Relaxed point defects in Cd4Al6O13 (I-43m)

Each is one defect in a periodic cell, named by the atoms that it adds and removes. Nearby atoms may have rearranged, and its site needn't be the most stable one. Unless it was free, the lattice is the bulk crystal's, which may come from another functional.

One O vacancy (Al24Cd16O51, charge +2), relaxed in r2SCAN:
91
Lattice="-8.6657 -8.6657 0 -8.6657 0 -8.6657 0 -8.6657 -8.6657" pbc="T T T"
Cd -15.682 -15.686 -15.683
Cd -10.315 -10.315 -15.684
Cd -11.701 -14.298 -14.295
Cd -14.296 -11.704 -14.295
O -9.788 -9.79 -13.741
O -7.55 -7.553 -13.742
O -12.998 -13.001 -12.997
Al -8.627 -10.846 -12.961
Al -6.49 -8.71 -12.962
Al -10.845 -8.629 -12.96
Al -8.708 -6.493 -12.962
O -7.438 -9.898 -12.123
O -9.895 -7.442 -12.122
O -9.511 -11.834 -11.829
O -11.833 -9.513 -11.828
O -5.501 -7.824 -11.831
O -7.821 -5.505 -11.832
Cd -14.297 -14.299 -11.7
Cd -11.701 -11.703 -11.7
Al -8.626 -12.966 -10.84
Al -4.37 -8.709 -10.843
Al -12.964 -8.626 -10.841
Al -8.706 -4.373 -10.844
Cd -10.314 -15.688 -10.309
Cd -15.689 -10.314 -10.307
O -7.439 -12.126 -9.892
Cd -7.397 -9.937 -9.934
O -5.209 -9.898 -9.895
O -12.125 -7.438 -9.893
Cd -9.936 -7.399 -9.934
O -9.892 -5.211 -9.894
O -9.785 -13.746 -9.782
O -13.743 -9.786 -9.782
O -3.591 -7.55 -9.784
O -7.545 -3.594 -9.787
O -11.83 -11.832 -9.509
O -5.5 -5.504 -9.51
Al -6.49 -12.964 -8.704
Al -4.37 -10.845 -8.706
O -8.666 -8.668 -8.664
Al -12.962 -6.488 -8.704
Al -10.841 -4.371 -8.707
Al -10.843 -12.965 -8.623
Al -12.963 -10.845 -8.624
Al -4.37 -6.492 -8.624
Al -6.488 -4.372 -8.626
O -5.502 -11.832 -7.821
O -11.828 -5.501 -7.821
O -3.139 -5.531 -7.842
O -5.528 -3.14 -7.842
O -9.78 -3.59 -7.551
O -7.547 -13.744 -7.544
O -3.591 -9.786 -7.546
O -13.74 -7.546 -7.544
O -9.894 -12.125 -7.437
O -12.123 -9.895 -7.438
Cd -9.935 -9.937 -7.396
Cd -7.397 -7.399 -7.396
O -5.21 -7.441 -7.437
O -7.438 -5.211 -7.439
Al -8.707 -12.964 -6.487
Al -12.962 -8.708 -6.487
Al -4.371 -8.628 -6.488
Al -8.624 -4.371 -6.489
Cd -3.04 -5.629 -5.624
Cd -5.627 -3.042 -5.625
O -7.822 -11.831 -5.501
O -5.502 -9.512 -5.5
O -11.83 -7.823 -5.501
O -3.138 -7.846 -5.527
O -9.51 -5.502 -5.502
O -0.823 -5.53 -5.526
O -7.844 -3.139 -5.528
O -5.528 -0.825 -5.527
O -9.891 -9.892 -5.208
O -7.443 -7.443 -5.208
Al -8.706 -10.845 -4.369
Al -10.843 -8.707 -4.369
Al -6.49 -8.626 -4.369
Al -8.626 -6.489 -4.369
O -4.333 -4.335 -4.333
O -7.548 -9.786 -3.589
O -9.786 -7.547 -3.589
O -5.529 -7.844 -3.137
O -7.843 -5.529 -3.138
O -0.823 -3.14 -3.138
O -3.138 -0.824 -3.138
Cd -5.625 -5.626 -3.038
Cd -3.04 -3.042 -3.039
O -5.527 -5.528 -0.822
O -3.138 -3.139 -0.822

One Cd vacancy (Al24Cd15O52, charge -1, atomic moments summing to 0.8 μB), loosely relaxed in r2SCAN:
91
Lattice="-8.6657 -8.6657 0 -8.6657 0 -8.6657 0 -8.6657 -8.6657" pbc="T T T"
Cd -9.951 -9.95 -16.013
Cd -11.728 -14.316 -14.316
Cd -14.313 -11.726 -14.312
O -9.865 -9.865 -13.823
O -7.507 -7.506 -13.768
O -12.999 -12.999 -13
Al -8.664 -10.834 -12.998
Al -10.835 -8.665 -12.998
Al -6.479 -8.667 -13.007
Al -8.669 -6.48 -13.007
O -7.477 -9.853 -12.162
O -9.855 -7.477 -12.162
O -9.502 -11.814 -11.812
O -11.816 -9.504 -11.814
O -5.497 -7.834 -11.811
O -7.833 -5.497 -11.813
Cd -14.307 -14.308 -11.722
Cd -11.709 -11.71 -11.708
Al -8.664 -12.999 -10.831
Al -12.999 -8.664 -10.832
Al -4.318 -8.663 -10.826
Al -8.661 -4.318 -10.828
Cd -7.362 -9.964 -9.957
Cd -9.964 -7.362 -9.958
Cd -9.951 -16.014 -9.948
O -9.865 -13.824 -9.863
O -7.475 -12.164 -9.852
Cd -16.015 -9.951 -9.95
O -13.825 -9.864 -9.864
O -12.162 -7.476 -9.855
O -5.163 -9.838 -9.84
O -3.501 -7.47 -9.847
O -9.835 -5.164 -9.841
O -7.469 -3.501 -9.849
O -11.818 -11.816 -9.504
O -5.521 -5.521 -9.507
Al -10.834 -12.997 -8.663
Al -6.481 -13.01 -8.66
Al -12.999 -10.832 -8.663
Al -4.316 -10.826 -8.665
O -8.666 -8.667 -8.666
Al -13.006 -6.485 -8.659
Al -4.338 -6.498 -8.667
Al -10.822 -4.317 -8.667
Al -6.498 -4.338 -8.667
O -5.495 -11.808 -7.836
O -11.802 -5.497 -7.84
O -3.166 -5.505 -7.829
O -5.507 -3.164 -7.829
O -7.492 -13.769 -7.489
O -9.86 -12.162 -7.474
O -12.162 -9.86 -7.473
O -3.499 -9.845 -7.472
O -13.763 -7.485 -7.483
O -5.175 -7.484 -7.483
O -7.483 -5.175 -7.482
O -9.841 -3.499 -7.474
Cd -9.964 -9.961 -7.361
Cd -7.376 -7.376 -7.374
Al -8.666 -13.004 -6.485
Al -13.004 -8.663 -6.487
Al -4.338 -8.668 -6.498
Al -8.667 -4.337 -6.496
Cd -3.039 -5.625 -5.626
Cd -5.623 -3.037 -5.627
O -7.837 -11.808 -5.497
O -5.519 -9.508 -5.519
O -11.805 -7.838 -5.496
O -3.163 -7.829 -5.506
O -9.509 -5.518 -5.517
O -7.827 -3.163 -5.504
O -0.875 -5.447 -5.449
O -5.445 -0.873 -5.449
O -9.837 -9.838 -5.163
O -7.482 -7.482 -5.174
Al -8.663 -10.825 -4.318
Al -10.824 -8.664 -4.317
Al -6.497 -8.667 -4.338
Al -8.667 -6.497 -4.337
O -4.333 -4.333 -4.331
O -7.47 -9.846 -3.5
O -9.844 -7.472 -3.498
O -5.504 -7.828 -3.165
O -7.828 -5.505 -3.163
O -0.837 -3.133 -3.133
O -3.132 -0.838 -3.132
Cd -5.625 -5.625 -3.033
Cd -3.038 -3.039 -3.04
O -5.445 -5.448 -0.871
O -3.13 -3.131 -0.84
O -0.31 -0.309 -0.306

One Al vacancy (Al23Cd16O52, charge -3), loosely relaxed in r2SCAN:
91
Lattice="-8.6657 -8.6657 0 -8.6657 0 -8.6657 0 -8.6657 -8.6657" pbc="T T T"
Cd -15.955 -15.983 -16.079
O -13.337 -12.247 -16.082
Cd -9.954 -9.99 -16.106
Cd -11.75 -14.115 -14.437
Cd -14.382 -11.743 -14.351
O -9.793 -9.784 -13.873
O -7.412 -7.433 -13.808
Al -8.647 -10.817 -13.026
Al -10.833 -8.665 -12.999
Al -6.463 -8.661 -13.002
Al -8.649 -6.509 -12.976
O -13.025 -13.045 -12.944
O -7.412 -9.889 -12.197
O -9.793 -7.543 -12.127
O -9.542 -11.819 -11.932
O -11.873 -9.541 -11.88
O -7.749 -5.511 -11.848
Cd -14.218 -14.413 -11.71
Cd -11.712 -11.775 -11.679
O -5.511 -7.971 -11.7
Al -8.605 -4.305 -10.92
Al -4.287 -8.852 -10.767
Al -13.016 -8.692 -10.844
Al -8.842 -12.847 -10.651
O -10.248 -13.751 -10.07
Cd -16.114 -9.953 -10.082
Cd -7.288 -10.012 -9.926
Cd -9.95 -7.344 -9.894
O -9.753 -5.142 -9.923
O -7.46 -3.49 -9.872
Cd -9.908 -15.885 -9.77
O -5.076 -10.091 -9.759
O -13.918 -9.816 -9.844
O -12.119 -7.6 -9.842
O -3.505 -7.61 -9.81
O -11.917 -11.743 -9.479
O -5.54 -5.543 -9.507
O -8.321 -11.75 -9.423
Al -12.818 -6.313 -8.822
Al -10.996 -13 -8.671
O -17.311 -8.731 -8.713
Al -4.394 -6.592 -8.695
Al -10.668 -4.332 -8.664
Al -6.5 -4.334 -8.665
Al -13.063 -10.744 -8.64
O -8.643 -8.609 -8.62
Al -4.156 -11.017 -8.517
O -8.359 -14.272 -7.921
O -11.42 -5.727 -7.91
O -3.243 -5.595 -7.86
O -5.539 -3.127 -7.823
Cd -9.915 -10.102 -7.553
O -13.745 -7.239 -7.582
O -12.175 -9.727 -7.524
O -3.46 -9.738 -7.486
O -5.252 -7.518 -7.489
O -7.462 -5.178 -7.458
O -9.753 -3.523 -7.404
O -10.244 -12.241 -7.279
Cd -7.45 -7.381 -7.252
Al -8.848 -13.155 -6.691
Al -12.956 -8.48 -6.573
Al -4.352 -8.641 -6.486
Al -8.604 -4.361 -6.408
O -7.927 -11.913 -5.765
Cd -3.05 -5.561 -5.658
O -5.587 -9.473 -5.562
Cd -5.55 -2.913 -5.621
O -5.517 -0.689 -5.641
O -3.207 -7.793 -5.454
O -7.746 -3.155 -5.483
O -11.84 -7.726 -5.448
O -9.49 -5.479 -5.391
O -0.88 -5.508 -5.403
O -9.823 -9.779 -5.277
O -7.488 -7.369 -5.029
Al -8.711 -10.906 -4.519
O -4.363 -4.29 -4.396
Al -10.834 -8.669 -4.333
Al -6.538 -8.67 -4.333
Al -8.712 -6.437 -4.148
O -7.484 -9.975 -3.64
O -9.826 -7.558 -3.388
O -0.829 -3.192 -3.273
O -3.178 -0.95 -3.227
O -5.587 -7.864 -3.107
Cd -5.714 -5.594 -2.985
O -7.923 -5.427 -2.909
Cd -3.092 -3.233 -2.888
O -4.648 -5.085 -1.27
O -2.75 -2.935 -0.753

One Al vacancy (Al23Cd16O52, charge -2, atomic moments summing to 0.9 μB), loosely relaxed in r2SCAN:
91
Lattice="-8.6657 -8.6657 0 -8.6657 0 -8.6657 0 -8.6657 -8.6657" pbc="T T T"
Cd -15.974 -15.98 -16.087
Cd -9.964 -9.978 -16.068
Cd -11.703 -14.173 -14.374
Cd -14.357 -11.754 -14.35
O -9.815 -9.833 -13.836
O -7.442 -7.464 -13.84
O -13.002 -13.025 -12.963
Al -8.647 -10.837 -12.984
Al -10.833 -8.666 -13
Al -6.486 -8.666 -13.001
Al -8.648 -6.495 -13.016
O -7.442 -9.868 -12.16
O -9.818 -7.498 -12.165
O -7.748 -5.501 -11.885
O -9.517 -11.826 -11.85
O -11.85 -9.503 -11.834
Cd -14.217 -14.382 -11.711
Cd -11.702 -11.735 -11.689
O -5.518 -7.937 -11.732
Al -8.596 -4.317 -10.921
Al -4.315 -8.825 -10.791
Al -13.018 -8.651 -10.829
Al -8.809 -12.934 -10.644
O -10.21 -13.794 -10.01
Cd -16.116 -9.954 -10.048
Cd -7.306 -10.016 -9.911
Cd -9.963 -7.355 -9.933
O -9.734 -5.161 -9.911
O -7.452 -3.493 -9.881
Cd -9.963 -15.958 -9.839
O -5.098 -10.077 -9.809
O -13.919 -9.782 -9.835
O -3.527 -7.606 -9.81
O -12.148 -7.516 -9.841
O -11.935 -11.757 -9.497
O -5.547 -5.547 -9.507
O -8.168 -11.872 -9.433
Al -11.015 -13 -8.669
Al -13.071 -10.745 -8.651
Al -4.404 -6.591 -8.684
Al -12.856 -6.307 -8.738
Al -10.65 -4.333 -8.665
Al -6.501 -4.334 -8.667
O -8.665 -0.037 -8.69
Al -4.192 -11.025 -8.598
O -8.663 -8.631 -8.643
O -8.173 -14.126 -7.908
O -11.458 -5.674 -7.873
O -3.265 -5.581 -7.841
O -5.548 -3.12 -7.826
O -4.83 -12.24 -7.539
Cd -9.963 -10.039 -7.495
O -3.484 -9.818 -7.493
O -12.193 -9.729 -7.527
O -5.254 -7.554 -7.5
O -13.765 -7.258 -7.532
O -7.453 -5.175 -7.453
O -9.733 -3.506 -7.419
O -10.208 -12.204 -7.33
Cd -7.45 -7.38 -7.285
Al -8.809 -13.064 -6.693
Al -4.353 -8.683 -6.505
Al -12.982 -8.509 -6.547
Al -8.595 -4.351 -6.41
O -7.901 -11.858 -5.742
Cd -3.037 -5.6 -5.646
Cd -5.549 -2.95 -5.621
O -5.521 -0.729 -5.606
O -5.557 -9.507 -5.534
O -3.184 -7.831 -5.502
O -11.837 -7.749 -5.458
O -0.851 -5.507 -5.487
O -9.473 -5.478 -5.397
O -7.746 -3.167 -5.447
O -9.829 -9.788 -5.254
O -7.482 -7.401 -5.064
Al -8.686 -10.877 -4.49
O -4.336 -4.311 -4.372
Al -10.835 -8.668 -4.335
Al -6.515 -8.669 -4.333
Al -8.686 -6.46 -4.178
O -7.482 -9.937 -3.603
O -9.831 -7.547 -3.415
O -0.809 -3.192 -3.271
O -3.173 -0.923 -3.216
O -5.558 -7.828 -3.132
Cd -5.693 -5.581 -2.984
Cd -3.041 -3.166 -2.955
O -7.902 -5.477 -2.927
O -4.818 -5.092 -1.138
O -2.789 -2.991 -0.792

One interstitial O atom (Al24Cd16O53, charge -2), loosely relaxed in r2SCAN:
93
Lattice="-8.6657 -8.6657 0 -8.6657 0 -8.6657 0 -8.6657 -8.6657" pbc="T T T"
Cd -16.057 -16.029 -16.055
Cd -10.017 -9.959 -15.98
Cd -11.757 -14.285 -14.243
Cd -14.122 -11.552 -14.241
O -9.658 -9.731 -13.86
O -7.448 -7.493 -13.863
O -12.314 -10.209 -13.691
Al -8.608 -10.813 -13.009
Al -11.001 -8.868 -13.034
Al -6.454 -8.676 -13.044
Al -8.702 -6.571 -13.045
O -13.056 -13.111 -12.945
O -9.918 -7.534 -12.288
O -7.377 -9.882 -12.177
Cd -11.76 -11.555 -11.878
O -5.449 -7.84 -11.886
O -9.495 -11.768 -11.838
O -7.873 -5.617 -11.815
Cd -14.33 -14.313 -11.67
O -11.501 -9.358 -11.366
Al -4.288 -8.673 -10.882
Al -8.68 -12.917 -10.806
Al -12.963 -8.623 -10.765
Al -8.681 -4.413 -10.842
Cd -10.05 -7.507 -10.122
Cd -7.356 -9.871 -9.969
O -5.151 -9.885 -9.962
Cd -9.946 -16.029 -9.942
Cd -16.055 -10.03 -9.944
O -3.472 -7.484 -9.894
O -9.875 -5.228 -9.856
O -7.463 -3.585 -9.874
O -9.82 -13.824 -9.838
O -7.54 -12.065 -9.791
O -13.861 -9.814 -9.829
O -12.254 -7.333 -9.822
O -11.843 -11.855 -9.57
O -5.521 -5.611 -9.463
Al -10.838 -12.984 -8.688
Al -6.521 -12.917 -8.653
Al -12.993 -10.858 -8.717
Al -4.317 -10.814 -8.73
O -17.321 -8.678 -8.68
O -8.658 -8.628 -8.676
Al -6.496 -4.411 -8.654
Al -10.82 -4.339 -8.68
Al -4.292 -6.569 -8.636
Al -13.049 -6.385 -8.623
O -3.128 -5.514 -7.851
O -5.512 -3.18 -7.867
O -5.489 -11.767 -7.84
O -11.865 -5.417 -7.777
O -3.468 -9.728 -7.682
O -9.773 -3.488 -7.56
O -7.489 -13.823 -7.512
O -9.846 -12.149 -7.488
O -12.147 -9.852 -7.549
O -13.837 -7.437 -7.461
O -7.478 -5.226 -7.456
Cd -9.925 -9.941 -7.411
O -5.052 -7.545 -7.433
Cd -7.215 -7.505 -7.281
Al -12.965 -8.661 -6.554
Al -8.643 -12.983 -6.499
Al -8.654 -4.337 -6.51
Al -4.304 -8.869 -6.342
O -5.972 -9.354 -5.836
Cd -5.602 -3.057 -5.655
O -11.746 -7.855 -5.587
Cd -3.028 -5.678 -5.636
O -5.471 -0.847 -5.567
O -7.761 -11.853 -5.493
O -3.216 -7.776 -5.46
O -0.814 -5.516 -5.548
O -9.557 -5.415 -5.466
O -7.794 -3.17 -5.521
O -9.781 -9.847 -5.189
O -7.511 -7.329 -5.078
Al -10.776 -8.658 -4.369
Al -6.569 -8.621 -4.371
Al -8.615 -10.857 -4.343
Al -8.711 -6.381 -4.282
O -4.332 -4.337 -4.337
O -7.505 -9.813 -3.473
O -9.872 -7.435 -3.496
O -5.444 -7.895 -3.224
O -0.802 -3.185 -3.164
O -3.096 -0.845 -3.197
Cd -5.616 -5.682 -3.053
O -7.824 -5.438 -3.101
Cd -3.014 -3.055 -3.069
O -3.142 -3.174 -0.878
O -5.563 -5.44 -0.844

One interstitial O atom (Al24Cd16O53, charge -1, atomic moments summing to 0.9 μB), loosely relaxed in r2SCAN:
93
Lattice="-8.6657 -8.6657 0 -8.6657 0 -8.6657 0 -8.6657 -8.6657" pbc="T T T"
Cd -16.033 -16.014 -16.058
Cd -9.946 -9.937 -16.054
Cd -14.205 -11.653 -14.278
Cd -11.745 -14.291 -14.248
O -9.695 -9.758 -13.888
O -7.458 -7.494 -13.866
O -12.168 -10.304 -13.839
Al -8.614 -10.815 -13.017
Al -10.938 -8.811 -13.029
Al -6.462 -8.67 -13.042
Al -8.694 -6.573 -13.026
O -13.049 -13.07 -12.948
O -7.403 -9.869 -12.182
O -9.878 -7.566 -12.23
O -5.461 -7.833 -11.879
O -9.495 -11.769 -11.838
Cd -11.726 -11.644 -11.79
O -7.87 -5.608 -11.806
Cd -14.329 -14.315 -11.67
O -11.673 -9.424 -11.529
Al -4.295 -8.669 -10.881
Al -8.678 -12.936 -10.818
Al -13.001 -8.611 -10.754
Al -8.673 -4.391 -10.843
Cd -10.004 -7.439 -10.058
Cd -9.948 -16.018 -9.966
Cd -7.356 -9.891 -9.98
Cd -16.054 -10.016 -9.944
O -5.154 -9.872 -9.945
O -3.475 -7.487 -9.888
O -7.452 -3.564 -9.883
O -9.835 -13.817 -9.845
O -7.523 -12.089 -9.813
O -13.87 -9.801 -9.8
O -12.205 -7.374 -9.81
O -9.862 -5.205 -9.848
O -11.845 -11.847 -9.54
O -5.53 -5.606 -9.465
Al -10.847 -12.999 -8.673
Al -6.515 -12.929 -8.656
Al -13.001 -10.845 -8.693
Al -4.313 -10.81 -8.732
O -8.657 -8.644 -8.676
Al -6.493 -4.39 -8.661
Al -10.819 -4.323 -8.677
Al -4.311 -6.574 -8.644
Al -13.02 -6.402 -8.626
O -5.509 -3.18 -7.853
O -5.494 -11.759 -7.844
O -3.146 -5.534 -7.842
O -11.849 -5.419 -7.78
O -3.438 -9.74 -7.669
O -9.782 -3.468 -7.552
O -7.485 -13.812 -7.497
O -9.865 -12.165 -7.47
O -12.144 -9.848 -7.529
O -5.108 -7.572 -7.464
O -13.825 -7.435 -7.463
O -7.486 -5.204 -7.471
Cd -9.933 -9.955 -7.402
Cd -7.277 -7.435 -7.331
Al -8.66 -12.996 -6.488
Al -12.969 -8.657 -6.542
Al -8.658 -4.323 -6.515
Al -4.293 -8.814 -6.41
O -5.78 -9.43 -5.649
O -11.76 -7.841 -5.572
Cd -3.036 -5.659 -5.633
Cd -5.602 -3.045 -5.648
O -5.478 -0.842 -5.561
O -7.791 -11.842 -5.494
O -3.22 -7.788 -5.451
O -0.827 -5.528 -5.524
O -9.547 -5.426 -5.487
O -7.795 -3.164 -5.524
O -9.799 -9.846 -5.191
O -7.514 -7.382 -5.128
Al -10.788 -8.657 -4.367
Al -8.636 -10.843 -4.334
Al -6.566 -8.613 -4.327
Al -8.699 -6.408 -4.315
O -4.33 -4.333 -4.339
O -7.525 -9.803 -3.464
O -9.865 -7.438 -3.51
O -5.499 -7.846 -3.161
O -0.812 -3.18 -3.163
O -3.106 -0.841 -3.194
O -7.831 -5.454 -3.128
Cd -3.017 -3.045 -3.072
Cd -5.625 -5.63 -3.038
O -3.144 -3.168 -0.88
O -5.54 -5.45 -0.833
O -8.64 -8.647 -0.029

One interstitial Cd atom (Al24Cd17O52, charge +2), loosely relaxed in r2SCAN:
93
Lattice="-8.6657 -8.6657 0 -8.6657 0 -8.6657 0 -8.6657 -8.6657" pbc="T T T"
Cd -15.833 -16.035 -16.019
Cd -9.966 -10.167 -16.019
Cd -11.692 -14.307 -14.289
Cd -14.277 -11.722 -14.276
O -9.835 -9.827 -13.842
O -7.506 -7.499 -13.841
O -12.988 -13.012 -12.997
Al -8.67 -10.839 -12.992
Al -10.825 -8.677 -12.978
Al -6.495 -8.665 -12.991
Al -8.657 -6.51 -12.978
O -7.48 -9.855 -12.17
O -9.874 -7.46 -12.168
O -11.855 -9.51 -11.856
O -7.825 -5.479 -11.856
O -9.511 -11.817 -11.806
O -5.518 -7.823 -11.804
Cd -14.28 -14.288 -11.708
Cd -11.711 -11.721 -11.708
Al -8.668 -13.004 -10.83
Al -12.993 -8.663 -10.828
Al -4.33 -8.665 -10.829
Al -8.672 -4.34 -10.828
Cd -9.965 -16.035 -10.152
Cd -15.981 -10.018 -10.006
Cd -7.351 -9.984 -9.969
O -12.128 -7.487 -9.876
Cd -9.931 -7.404 -9.941
O -9.846 -5.207 -9.874
O -9.834 -13.856 -9.82
O -7.481 -12.183 -9.843
O -5.151 -9.853 -9.842
O -13.829 -9.833 -9.814
O -3.478 -7.5 -9.819
O -7.503 -3.504 -9.814
O -11.851 -11.869 -9.498
O -5.464 -5.482 -9.498
Al -10.821 -12.993 -8.668
Al -6.495 -13.002 -8.653
Al -4.332 -10.84 -8.653
O -8.64 -8.694 -8.677
Al -12.95 -6.511 -8.685
Al -4.341 -6.513 -8.667
Al -10.823 -4.384 -8.685
Al -12.991 -10.847 -8.647
Al -6.488 -4.343 -8.647
O -0.196 -8.474 -8.456
O -5.524 -11.811 -7.811
O -3.037 -5.631 -7.779
O -11.796 -5.538 -7.822
O -5.499 -3.169 -7.805
O -7.504 -13.856 -7.488
O -12.127 -9.893 -7.471
O -3.479 -9.83 -7.487
O -13.748 -7.533 -7.519
O -5.151 -7.463 -7.451
O -7.443 -5.207 -7.473
O -9.802 -3.586 -7.519
O -9.872 -12.185 -7.449
Cd -9.931 -9.958 -7.389
Cd -7.378 -7.403 -7.388
Cd -1.481 -7.189 -7.173
Al -8.655 -12.994 -6.498
Al -12.95 -8.699 -6.497
Al -4.341 -8.679 -6.498
Al -8.635 -4.384 -6.498
O -3.04 -7.789 -5.616
O -0.879 -5.629 -5.616
Cd -5.678 -2.991 -5.607
O -7.823 -11.874 -5.465
O -5.46 -9.511 -5.465
O -11.793 -7.838 -5.525
O -9.495 -5.54 -5.525
Cd -3.191 -5.474 -5.469
O -7.858 -3.154 -5.526
O -5.512 -0.81 -5.523
O -9.845 -9.893 -5.193
O -7.441 -7.489 -5.193
Al -10.82 -8.701 -4.371
Al -8.633 -6.513 -4.371
Al -8.671 -10.847 -4.327
Al -6.488 -8.664 -4.327
O -4.412 -4.257 -4.242
O -9.797 -7.536 -3.572
O -7.502 -9.832 -3.492
O -5.509 -7.823 -3.144
O -7.855 -5.535 -3.146
O -0.847 -3.161 -3.145
O -3.133 -0.813 -3.146
Cd -5.675 -5.625 -2.977
Cd -3.044 -2.993 -2.977
O -5.508 -5.532 -0.798
O -3.135 -3.16 -0.798

One interstitial Cd atom (Al24Cd17O52, charge +1, atomic moments summing to 0.6 μB), relaxed in r2SCAN:
93
Lattice="-8.6657 -8.6657 0 -8.6657 0 -8.6657 0 -8.6657 -8.6657" pbc="T T T"
Cd -15.912 -16.081 -16.066
Cd -9.919 -10.088 -16.066
Cd -11.698 -14.301 -14.286
Cd -14.285 -11.715 -14.275
O -9.854 -9.852 -13.839
O -7.482 -7.48 -13.839
O -12.992 -13.007 -12.991
Al -8.675 -10.839 -12.992
Al -10.824 -8.682 -12.985
Al -6.496 -8.66 -12.992
Al -8.653 -6.51 -12.985
O -7.486 -9.849 -12.17
O -9.862 -7.473 -12.17
O -9.509 -11.813 -11.799
O -11.842 -9.507 -11.845
O -5.523 -7.826 -11.798
O -7.828 -5.492 -11.845
Cd -14.286 -14.29 -11.699
Cd -11.71 -11.714 -11.699
Al -8.675 -13.006 -10.825
Al -12.997 -8.668 -10.828
Al -4.329 -8.659 -10.825
Al -8.665 -4.337 -10.828
Cd -9.918 -16.081 -10.074
Cd -16.012 -9.988 -9.974
Cd -7.352 -9.982 -9.967
O -12.14 -7.489 -9.862
Cd -9.942 -7.392 -9.945
O -9.843 -5.194 -9.86
O -9.853 -13.854 -9.839
O -7.485 -12.183 -9.837
O -13.819 -9.856 -9.842
O -5.151 -9.849 -9.836
O -3.48 -7.48 -9.84
O -7.477 -3.515 -9.843
O -11.842 -11.86 -9.493
O -5.473 -5.492 -9.493
Al -10.824 -13 -8.669
Al -12.997 -10.843 -8.655
O -17.301 -8.7 -8.687
O -8.646 -8.687 -8.671
Al -12.967 -6.51 -8.671
Al -4.334 -6.511 -8.669
Al -10.824 -4.367 -8.671
Al -6.491 -4.337 -8.655
Al -6.497 -13.004 -8.646
Al -4.33 -10.838 -8.646
O -5.525 -11.81 -7.812
O -3.069 -5.6 -7.77
O -11.797 -5.537 -7.821
O -5.495 -3.174 -7.804
O -7.483 -13.854 -7.468
O -9.862 -12.185 -7.458
O -12.14 -9.876 -7.477
O -3.481 -9.852 -7.467
O -13.782 -7.51 -7.497
O -5.15 -7.474 -7.46
O -7.459 -5.194 -7.478
O -9.824 -3.553 -7.496
Cd -9.943 -9.962 -7.377
Cd -7.373 -7.391 -7.376
Cd -1.462 -7.207 -7.191
Al -8.652 -12.999 -6.496
Al -12.966 -8.685 -6.497
Al -4.335 -8.682 -6.496
Al -8.649 -4.368 -6.497
O -3.07 -7.783 -5.585
O -0.886 -5.598 -5.584
Cd -5.674 -2.994 -5.614
O -7.827 -11.861 -5.478
O -5.474 -9.507 -5.478
O -11.795 -7.835 -5.525
O -9.499 -5.538 -5.524
Cd -3.185 -5.483 -5.468
O -7.851 -3.162 -5.511
O -5.505 -0.817 -5.51
O -9.842 -9.875 -5.181
O -7.458 -7.491 -5.18
Al -10.823 -8.685 -4.355
Al -8.649 -6.511 -4.355
Al -8.665 -10.844 -4.324
Al -6.491 -8.669 -4.324
O -4.414 -4.255 -4.24
O -7.477 -9.857 -3.502
O -9.824 -7.51 -3.54
O -5.497 -7.819 -3.158
O -7.85 -5.524 -3.15
O -0.85 -3.173 -3.159
O -3.145 -0.817 -3.151
Cd -5.673 -5.629 -2.98
Cd -3.039 -2.995 -2.98
O -5.505 -5.522 -0.804
O -3.145 -3.162 -0.804

One interstitial Al atom (Al25Cd16O52, charge +3), loosely relaxed in r2SCAN:
93
Lattice="-8.6657 -8.6657 0 -8.6657 0 -8.6657 0 -8.6657 -8.6657" pbc="T T T"
Cd -15.891 -16.017 -16.017
Cd -9.986 -10.109 -16.015
Cd -11.731 -14.269 -14.268
Cd -14.301 -11.696 -14.285
O -9.812 -9.833 -13.846
O -7.498 -7.523 -13.848
O -13.03 -12.968 -12.971
Al -8.665 -10.846 -12.988
Al -10.788 -8.677 -13.021
Al -6.486 -8.67 -12.989
Al -8.655 -6.549 -13.021
O -7.479 -9.854 -12.174
O -9.936 -7.397 -12.21
O -11.861 -9.473 -11.932
O -7.86 -5.477 -11.93
O -9.525 -11.792 -11.793
O -5.542 -7.808 -11.793
Cd -14.3 -14.284 -11.697
Cd -11.715 -11.698 -11.697
Al -12.951 -8.62 -10.861
Al -8.717 -4.386 -10.863
Al -8.664 -12.987 -10.847
Al -4.345 -8.667 -10.847
Cd -15.643 -10.358 -10.359
Cd -9.985 -16.016 -10.109
Cd -7.351 -9.981 -9.982
O -7.479 -12.173 -9.854
O -5.159 -9.854 -9.856
O -12.12 -7.455 -9.884
Cd -9.934 -7.404 -9.948
O -9.88 -5.217 -9.881
O -9.811 -13.845 -9.835
O -13.697 -9.839 -9.839
O -3.49 -7.518 -9.836
O -7.502 -3.637 -9.838
O -11.86 -11.932 -9.472
O -5.404 -5.472 -9.472
Al -10.787 -13.022 -8.677
Al -6.486 -12.987 -8.67
Al -4.346 -10.845 -8.669
O -8.644 -8.692 -8.694
Al -12.958 -6.501 -8.677
Al -4.315 -6.546 -8.676
Al -10.833 -4.377 -8.676
Al -12.951 -10.861 -8.62
Al -6.477 -4.384 -8.62
O -0.706 -7.962 -7.962
O -5.541 -11.792 -7.809
O -2.872 -5.796 -7.755
O -11.811 -5.524 -7.802
O -5.51 -3.161 -7.821
O -13.796 -7.55 -7.551
O -7.498 -13.846 -7.524
O -12.119 -9.881 -7.456
O -3.489 -9.832 -7.522
O -7.458 -5.216 -7.458
O -9.785 -3.539 -7.55
O -9.939 -12.211 -7.395
Cd -9.932 -9.948 -7.405
Cd -7.389 -7.403 -7.403
O -5.131 -7.404 -7.405
Al -1.715 -6.961 -6.96
Al -8.654 -13.02 -6.549
Al -12.958 -8.676 -6.502
Al -4.315 -8.675 -6.547
Al -8.659 -4.376 -6.501
O -2.873 -7.754 -5.796
O -0.912 -5.798 -5.798
Cd -5.709 -2.961 -5.616
O -7.861 -11.928 -5.478
O -5.405 -9.472 -5.474
O -11.811 -7.801 -5.524
O -9.534 -5.521 -5.521
O -7.865 -3.169 -5.517
O -5.496 -0.806 -5.515
Cd -3.234 -5.379 -5.388
O -9.879 -9.879 -5.218
O -7.457 -7.457 -5.217
Al -8.717 -10.861 -4.387
Al -10.832 -8.675 -4.377
Al -6.478 -8.62 -4.385
Al -8.658 -6.5 -4.376
O -4.45 -4.216 -4.219
O -7.501 -9.838 -3.638
O -9.784 -7.549 -3.538
O -5.51 -7.821 -3.162
O -7.863 -5.513 -3.172
O -0.855 -3.172 -3.174
O -3.153 -0.802 -3.172
Cd -5.707 -5.616 -2.963
Cd -3.058 -2.956 -2.957
O -5.495 -5.513 -0.806
O -3.152 -3.17 -0.803
